Relaxed point defects in HfNbC (Pmn21)

Each is one defect in a periodic cell, named by the atoms that it adds and removes. Nearby atoms may have rearranged, and its site needn't be the most stable one. Unless it was free, the lattice is the bulk crystal's, which may come from another functional.

Ca in place of one Hf atom (C16CaHf15Nb16), relaxed in r2SCAN:
48
Lattice="6.4926 -5.2116 -5.3775 6.4926 5.2116 -5.3775 6.4926 5.2116 5.3775" pbc="T T T"
Hf 11.333 -0.105 -8.076
C 9.738 -1.343 -7.098
Nb 8.102 2.693 -6.163
Nb 8.133 -2.447 -6.091
Nb 11.355 2.746 -6.118
Nb 14.615 2.746 -6.118
Hf 9.739 0.138 -5.396
Hf 12.985 0.162 -5.433
C 8.176 -3.793 -4.365
C 8.118 1.339 -4.403
C 11.358 1.361 -4.409
C 14.612 1.361 -4.409
Nb 6.493 -2.745 -3.432
Nb 6.493 2.399 -3.394
Nb 9.724 2.474 -3.437
Nb 12.985 2.457 -3.427
Hf 4.853 -0.155 -2.714
Hf 8.132 -0.155 -2.714
Hf 11.371 -0.156 -2.741
Hf 8.145 5.107 -2.698
Hf 11.367 5.071 -2.709
Hf 14.604 5.071 -2.709
C 6.493 3.875 -1.771
C 6.493 -1.355 -1.723
C 3.222 -1.34 -1.682
C 9.763 -1.34 -1.682
C 12.985 3.84 -1.723
C 9.74 3.869 -1.72
Nb 4.874 2.759 -0.75
Nb 8.111 2.759 -0.75
Nb 11.376 7.905 -0.785
Nb 11.344 2.764 -0.713
Hf 6.493 0.139 -0.05
Ca 12.985 0.079 -0.021
Hf 3.262 0.161 -0.013
Hf 9.723 0.161 -0.013
Hf 9.739 5.349 -0.019
Hf 12.985 5.339 -0.023
C 4.873 1.344 0.956
C 8.112 1.344 0.956
C 11.302 1.419 1.013
C 11.36 6.55 0.974
Nb 6.493 2.447 1.883
Nb 9.754 7.686 1.94
Nb 3.296 2.499 1.959
Nb 9.689 2.499 1.959
Hf 8.106 5.055 2.637
C 6.493 3.774 3.585
